Relaxed surfaces of CuSiLiZnS4 (I-4)

Miller indices refer to the conventional cell with roughly a = 5.3 Å, c = 10.8 Å. A slab's termination, or an adsorbate's site, needn't be the most stable one. Unless it was free, the lattice is the bulk crystal's, which may come from another functional.

A (100) slab (4 Cu, 4 Li, 16 S, 4 Si and 4 Zn atoms), relaxed in r2SCAN:
32
Lattice="5.2964 0 0 0 10.5124 0 0 0 24.6052" pbc="T T F"
S 1.543 1.134 7.034
S 3.583 8.997 7.039
Li 0.605 9.281 7.012
Si 2.726 10.367 8.287
Zn 0.277 2.025 8.592
Cu 2.709 5.218 9.312
S 1.332 9.252 9.528
S 3.823 1.166 9.645
S 1.06 3.938 9.67
S 4.273 6.605 9.685
Zn 2.631 7.885 10.831
Cu 0.013 10.474 10.942
Li 2.587 2.631 11.039
Si 5.263 5.256 11.025
S 1.338 6.427 12.18
S 4.076 3.998 12.274
S 3.868 9.254 12.331
S 1.311 1.171 12.425
Si 2.682 0 13.58
Li 0.061 7.887 13.566
Cu 2.635 5.218 13.663
Zn 0.018 2.628 13.775
S 3.671 1.348 14.92
S 1.588 9.194 14.936
S 4.121 6.423 14.961
S 1.317 3.995 15.077
Cu 5.235 10.475 15.294
Zn 2.371 7.281 16.013
Si 5.219 5.111 16.319
S 4.362 3.741 17.566
Li 2.044 4.025 17.593
S 1.105 6.39 17.571

A (100) slab with CO added as an adsorbate (1 C, 8 Cu, 8 Li, 1 O, 32 S, 8 Si and 8 Zn atoms), relaxed in r2SCAN with the first 32 atoms held:
66
Lattice="-10.5928 0 0 -5.2964 -10.5124 0 0 0 24.6052" pbc="T T F"
S -14.346 -9.378 5.784
S -9.05 -9.378 5.784
S -7.01 -1.516 5.789
S -1.714 -1.516 5.789
Li -9.988 -1.231 5.762
Li -4.692 -1.231 5.762
Si -7.867 -0.145 7.037
Si -2.571 -0.145 7.037
Zn -10.316 -8.488 7.342
Zn -5.019 -8.488 7.342
Cu -13.18 -5.294 8.062
Cu -7.883 -5.294 8.062
S -9.261 -1.261 8.278
S -3.965 -1.261 8.278
S -12.066 -9.346 8.395
S -6.769 -9.346 8.395
S -9.533 -6.574 8.42
S -4.236 -6.574 8.42
S -11.616 -3.908 8.435
S -6.319 -3.908 8.435
Zn -7.962 -2.628 9.581
Zn -2.666 -2.628 9.581
Cu -10.58 -0.038 9.692
Cu -5.284 -0.038 9.692
Li -13.302 -7.881 9.789
Li -8.006 -7.881 9.789
Si -10.626 -5.257 9.775
Si -5.33 -5.257 9.775
S -9.255 -4.086 10.93
S -3.959 -4.086 10.93
S -11.813 -6.514 11.024
S -6.517 -6.514 11.024
S -6.714 -1.276 11.06
S -1.457 -1.249 11.106
S -14.557 -9.349 11.192
S -9.288 -9.321 11.154
Si -7.961 -10.496 12.334
Li -10.53 -2.615 12.313
Li -5.244 -2.627 12.294
Si -7.871 -0.013 12.321
Cu -13.246 -5.286 12.413
Cu -7.957 -5.289 12.414
Zn -10.56 -7.886 12.509
Zn -5.276 -7.889 12.532
S -12.09 -9.255 13.636
S -6.932 -9.17 13.674
S -11.77 -4.072 13.707
S -6.47 -4.081 13.7
S -8.985 -1.308 13.689
S -3.833 -1.241 13.674
S -9.286 -6.504 13.827
S -3.971 -6.514 13.821
Cu -0.064 -0.045 14.013
Zn -8.24 -3.246 14.736
Zn -2.943 -3.129 14.676
Cu -5.55 -0.258 14.748
Si -10.685 -5.394 15.072
Si -5.348 -5.372 15.057
S -11.536 -6.773 16.317
S -6.192 -6.721 16.34
Li -3.255 -6.452 16.345
Li -8.505 -6.448 16.303
S -9.489 -4.117 16.318
S -4.158 -4.065 16.268
C -5.978 -0.712 16.456
O -6.273 -0.93 17.527

A (100) slab (8 Cu, 8 Li, 32 S, 8 Si and 8 Zn atoms), relaxed in r2SCAN with the first 32 atoms held:
64
Lattice="-10.5928 0 0 -5.2964 -10.5124 0 0 0 24.6052" pbc="T T F"
S -14.346 -9.378 5.784
S -9.05 -9.378 5.784
S -7.01 -1.516 5.789
S -1.714 -1.516 5.789
Li -9.988 -1.231 5.762
Li -4.692 -1.231 5.762
Si -7.867 -0.145 7.037
Si -2.571 -0.145 7.037
Zn -10.316 -8.488 7.342
Zn -5.019 -8.488 7.342
Cu -13.18 -5.294 8.062
Cu -7.883 -5.294 8.062
S -9.261 -1.261 8.278
S -3.965 -1.261 8.278
S -12.066 -9.346 8.395
S -6.769 -9.346 8.395
S -9.533 -6.574 8.42
S -4.236 -6.574 8.42
S -11.616 -3.908 8.435
S -6.319 -3.908 8.435
Zn -7.962 -2.628 9.581
Zn -2.666 -2.628 9.581
Cu -10.58 -0.038 9.692
Cu -5.284 -0.038 9.692
Li -13.302 -7.881 9.789
Li -8.006 -7.881 9.789
Si -10.626 -5.257 9.775
Si -5.33 -5.257 9.775
S -9.255 -4.086 10.93
S -3.959 -4.086 10.93
S -11.813 -6.514 11.024
S -6.517 -6.514 11.024
S -6.722 -1.259 11.084
S -1.429 -1.258 11.083
S -14.577 -9.343 11.176
S -9.283 -9.341 11.179
Si -7.911 -10.511 12.332
Li -10.527 -2.624 12.316
Li -5.226 -2.621 12.319
Si -7.909 -0.001 12.331
Cu -13.252 -5.292 12.416
Cu -7.955 -5.292 12.416
Zn -10.575 -7.88 12.529
Zn -5.276 -7.884 12.526
S -12.218 -9.163 13.671
S -6.92 -9.161 13.67
S -11.768 -4.087 13.711
S -6.467 -4.088 13.711
S -9.003 -1.317 13.687
S -3.704 -1.312 13.694
S -9.276 -6.513 13.829
S -3.978 -6.518 13.828
Cu -5.356 -0.034 14.046
Cu -0.058 -0.034 14.043
Zn -8.217 -3.231 14.763
Zn -2.924 -3.227 14.766
Si -10.669 -5.397 15.07
Si -5.371 -5.402 15.071
S -11.527 -6.767 16.318
S -6.23 -6.773 16.317
Li -13.848 -6.49 16.349
Li -8.547 -6.479 16.349
S -9.487 -4.115 16.321
S -4.188 -4.124 16.322

A (100) slab (8 Cu, 8 Li, 32 S, 8 Si and 8 Zn atoms), relaxed in HSE06+D4 with the first 32 atoms held:
64
Lattice="-10.5928 0 0 -5.2964 -10.5124 0 0 0 24.6052" pbc="T T F"
S -14.346 -9.378 5.784
S -9.05 -9.378 5.784
S -7.01 -1.516 5.789
S -1.714 -1.516 5.789
Li -9.988 -1.231 5.762
Li -4.692 -1.231 5.762
Si -7.867 -0.145 7.037
Si -2.571 -0.145 7.037
Zn -10.316 -8.488 7.342
Zn -5.019 -8.488 7.342
Cu -13.18 -5.294 8.062
Cu -7.883 -5.294 8.062
S -9.261 -1.261 8.278
S -3.965 -1.261 8.278
S -12.066 -9.346 8.395
S -6.769 -9.346 8.395
S -9.533 -6.574 8.42
S -4.236 -6.574 8.42
S -11.616 -3.908 8.435
S -6.319 -3.908 8.435
Zn -7.962 -2.628 9.581
Zn -2.666 -2.628 9.581
Cu -10.58 -0.038 9.692
Cu -5.284 -0.038 9.692
Li -13.302 -7.881 9.789
Li -8.006 -7.881 9.789
Si -10.626 -5.257 9.775
Si -5.33 -5.257 9.775
S -9.255 -4.086 10.93
S -3.959 -4.086 10.93
S -11.813 -6.514 11.024
S -6.517 -6.514 11.024
S -6.721 -1.266 11.083
S -1.425 -1.266 11.083
S -14.557 -9.332 11.155
S -9.261 -9.332 11.155
Si -13.204 -10.51 12.3
Si -7.908 -10.51 12.3
Li -10.516 -2.616 12.274
Li -5.219 -2.616 12.274
Cu -13.243 -5.291 12.402
Cu -7.947 -5.291 12.402
Zn -10.571 -7.889 12.503
Zn -5.274 -7.889 12.503
S -12.231 -9.163 13.635
S -6.935 -9.163 13.635
S -9.004 -1.324 13.624
S -3.707 -1.324 13.624
S -11.731 -4.063 13.658
S -6.435 -4.063 13.658
S -9.269 -6.523 13.803
S -3.972 -6.523 13.803
Cu -5.363 -0.044 14.041
Cu -0.067 -0.044 14.041
Zn -8.199 -3.225 14.715
Zn -2.903 -3.225 14.715
Si -10.663 -5.39 15.002
Si -5.367 -5.39 15.002
S -11.557 -6.754 16.226
S -6.261 -6.754 16.226
Li -8.548 -6.456 16.269
Li -3.252 -6.456 16.269
S -9.48 -4.131 16.264
S -4.184 -4.131 16.264

A (100) slab with CO added as an adsorbate (1 C, 8 Cu, 8 Li, 1 O, 32 S, 8 Si and 8 Zn atoms), relaxed in HSE06+D4 with the first 32 atoms held:
66
Lattice="-10.5928 0 0 -5.2964 -10.5124 0 0 0 24.6052" pbc="T T F"
S -14.346 -9.378 5.784
S -9.05 -9.378 5.784
S -7.01 -1.516 5.789
S -1.714 -1.516 5.789
Li -9.988 -1.231 5.762
Li -4.692 -1.231 5.762
Si -7.867 -0.145 7.037
Si -2.571 -0.145 7.037
Zn -10.316 -8.488 7.342
Zn -5.019 -8.488 7.342
Cu -13.18 -5.294 8.062
Cu -7.883 -5.294 8.062
S -9.261 -1.261 8.278
S -3.965 -1.261 8.278
S -12.066 -9.346 8.395
S -6.769 -9.346 8.395
S -9.533 -6.574 8.42
S -4.236 -6.574 8.42
S -11.616 -3.908 8.435
S -6.319 -3.908 8.435
Zn -7.962 -2.628 9.581
Zn -2.666 -2.628 9.581
Cu -10.58 -0.038 9.692
Cu -5.284 -0.038 9.692
Li -13.302 -7.881 9.789
Li -8.006 -7.881 9.789
Si -10.626 -5.257 9.775
Si -5.33 -5.257 9.775
S -9.255 -4.086 10.93
S -3.959 -4.086 10.93
S -11.813 -6.514 11.024
S -6.517 -6.514 11.024
S -9.267 -9.309 11.132
S -6.714 -1.28 11.06
S -1.455 -1.254 11.106
S -14.538 -9.338 11.172
Li -5.229 -2.611 12.246
Si -7.955 -10.489 12.306
Li -10.513 -2.599 12.263
Si -7.868 -0.008 12.295
Cu -13.236 -5.286 12.401
Cu -7.948 -5.291 12.401
Zn -10.557 -7.893 12.489
Zn -5.274 -7.892 12.509
S -12.112 -9.242 13.605
S -6.946 -9.165 13.643
S -6.437 -4.047 13.643
S -8.988 -1.312 13.628
S -3.832 -1.246 13.606
S -11.732 -4.044 13.651
S -9.281 -6.511 13.808
S -3.969 -6.516 13.801
Cu -0.069 -0.045 14.024
Zn -2.921 -3.121 14.62
Zn -8.23 -3.248 14.681
Cu -5.543 -0.248 14.694
Si -10.686 -5.385 15.004
Si -5.347 -5.353 14.987
S -11.568 -6.762 16.221
Li -8.494 -6.414 16.225
S -4.152 -4.065 16.207
S -6.213 -6.699 16.25
Li -3.25 -6.411 16.264
S -9.488 -4.13 16.261
C -5.987 -0.765 16.421
O -6.291 -1.015 17.472
